Relaxed crystal structures

Bi2Th3O8I2 (I4/mmm), relaxed in r2SCAN+rVV10:
{"group": "I4/mmm", "cell": {"a": 3.964, "c": 35.38}, "sites": [["Th", "2a", 0, 0, 0], ["Th", "4e", 0, 0, 0.4212], ["O", "8g", 0, 0.5, 0.0394], ["O", "8g", 0, 0.5, 0.118], ["Bi", "4e", 0, 0, 0.1529], ["I", "4e", 0, 0, 0.2943]]}

Bi2Th3O8I2 (R-3m), relaxed in r2SCAN+rVV10:
{"group": "R-3m", "cell": {"a": 3.974, "c": 61.626}, "sites": [["Th", "3a", 0, 0, 0], ["Th", "6c", 0, 0, 0.7187], ["O", "6c", 0, 0, 0.6796], ["O", "6c", 0, 0, 0.0391], ["O", "6c", 0, 0, 0.398], ["O", "6c", 0, 0, 0.7583], ["Bi", "6c", 0, 0, 0.4358], ["I", "6c", 0, 0, 0.1387]]}

Bi2Th3O8I2 (I4mm), relaxed in r2SCAN+rVV10:
{"group": "I4mm", "cell": {"a": 3.988, "c": 35.471}, "sites": [["Th", "2a", 0, 0, 0], ["Th", "2a", 0, 0, 0.5783], ["Th", "2a", 0, 0, 0.8496], ["Bi", "2a", 0, 0, 0.1519], ["Bi", "2a", 0, 0, 0.4262], ["O", "4b", 0, 0.5, 0.0398], ["O", "4b", 0, 0.5, 0.1179], ["O", "4b", 0, 0.5, 0.9617], ["O", "4b", 0, 0.5, 0.8782], ["I", "2a", 0, 0, 0.7052], ["I", "2a", 0, 0, 0.2928]]}

Bi4Th3O11I2 (Cm), relaxed in r2SCAN+rVV10:
{"group": "Cm", "cell": {"a": 5.625, "b": 5.604, "c": 23.048, "beta": 94.18}, "sites": [["Bi", "2a", 0, 0, 0], ["Bi", "2a", 0.1851, 0, 0.4059], ["Bi", "2a", 0.3757, 0, 0.8778], ["Bi", "2a", 0.577, 0, 0.108], ["Th", "2a", 0.2552, 0, 0.6411], ["Th", "2a", 0.7192, 0, 0.5199], ["Th", "2a", 0.7888, 0, 0.7622], ["O", "2a", 0.679, 0, 0.9407], ["O", "4b", 0.0236, 0.2491, 0.7016], ["O", "4b", 0.0424, 0.2567, 0.822], ["O", "4b", 0.3259, 0.254, 0.0547], ["O", "4b", 0.4512, 0.25, 0.4597], ["O", "4b", 0.4873, 0.25, 0.5804], ["I", "2a", 0.1163, 0, 0.1885], ["I", "2a", 0.661, 0, 0.3248]]}

Y3Bi4O8Cl5 (P4mm), relaxed in r2SCAN+rVV10:
{"group": "P4mm", "cell": {"a": 3.867, "c": 23.168}, "sites": [["Y", "1a", 0, 0, 0], ["O", "2c", 0.5, 0, 0.0669], ["Bi", "1b", 0.5, 0.5, 0.1107], ["Cl", "1a", 0, 0, 0.2139], ["Y", "1b", 0.5, 0.5, 0.2838], ["O", "2c", 0.5, 0, 0.3284], ["Y", "1a", 0, 0, 0.3801], ["Cl", "1b", 0.5, 0.5, 0.4316], ["Cl", "1a", 0, 0, 0.513], ["Bi", "1b", 0.5, 0.5, 0.5789], ["O", "2c", 0.5, 0, 0.6305], ["Bi", "1a", 0, 0, 0.6881], ["Cl", "1b", 0.5, 0.5, 0.739], ["Cl", "1a", 0, 0, 0.8296], ["Bi", "1b", 0.5, 0.5, 0.8957], ["O", "2c", 0.5, 0, 0.9476]]}

Y3Bi4O8Cl5 (P4mm), relaxed in r2SCAN+rVV10:
{"group": "P4mm", "cell": {"a": 3.869, "c": 22.811}, "sites": [["Y", "1a", 0, 0, 0], ["O", "2c", 0.5, 0, 0.0649], ["Bi", "1b", 0.5, 0.5, 0.1108], ["Cl", "1a", 0, 0, 0.2086], ["Bi", "1b", 0.5, 0.5, 0.2826], ["O", "2c", 0.5, 0, 0.3332], ["Y", "1a", 0, 0, 0.3881], ["Cl", "1b", 0.5, 0.5, 0.4357], ["Cl", "1a", 0, 0, 0.5158], ["Bi", "1b", 0.5, 0.5, 0.5878], ["O", "2c", 0.5, 0, 0.6385], ["Y", "1a", 0, 0, 0.6935], ["Cl", "1b", 0.5, 0.5, 0.7411], ["Cl", "1a", 0, 0, 0.821], ["Bi", "1b", 0.5, 0.5, 0.8933], ["O", "2c", 0.5, 0, 0.9442]]}

Y3Bi4O8Cl5 (P4mm), relaxed in r2SCAN:
{"group": "P4mm", "cell": {"a": 3.877, "c": 23.612}, "sites": [["Y", "1a", 0, 0, 0], ["O", "2c", 0.5, 0, 0.0662], ["Bi", "1b", 0.5, 0.5, 0.1091], ["Cl", "1a", 0, 0, 0.2186], ["Y", "1b", 0.5, 0.5, 0.2882], ["O", "2c", 0.5, 0, 0.3319], ["Y", "1a", 0, 0, 0.3825], ["Cl", "1b", 0.5, 0.5, 0.4339], ["Cl", "1a", 0, 0, 0.5162], ["Bi", "1b", 0.5, 0.5, 0.5816], ["O", "2c", 0.5, 0, 0.6323], ["Bi", "1a", 0, 0, 0.6888], ["Cl", "1b", 0.5, 0.5, 0.7394], ["Cl", "1a", 0, 0, 0.8318], ["Bi", "1b", 0.5, 0.5, 0.8975], ["O", "2c", 0.5, 0, 0.9486]]}

Y3Bi4O8Br5 (P4mm), relaxed in r2SCAN+D4:
{"group": "P4mm", "cell": {"a": 3.888, "c": 24.944}, "sites": [["Y", "1a", 0, 0, 0], ["O", "2c", 0.5, 0, 0.0615], ["Bi", "1b", 0.5, 0.5, 0.1022], ["Br", "1a", 0, 0, 0.2041], ["Bi", "1b", 0.5, 0.5, 0.2754], ["O", "2c", 0.5, 0, 0.3228], ["Y", "1a", 0, 0, 0.3709], ["Br", "1b", 0.5, 0.5, 0.4267], ["Br", "1a", 0, 0, 0.5189], ["Bi", "1b", 0.5, 0.5, 0.5893], ["O", "2c", 0.5, 0, 0.6367], ["Y", "1a", 0, 0, 0.6848], ["Br", "1b", 0.5, 0.5, 0.7405], ["Br", "1a", 0, 0, 0.8327], ["Bi", "1b", 0.5, 0.5, 0.9033], ["O", "2c", 0.5, 0, 0.951]]}
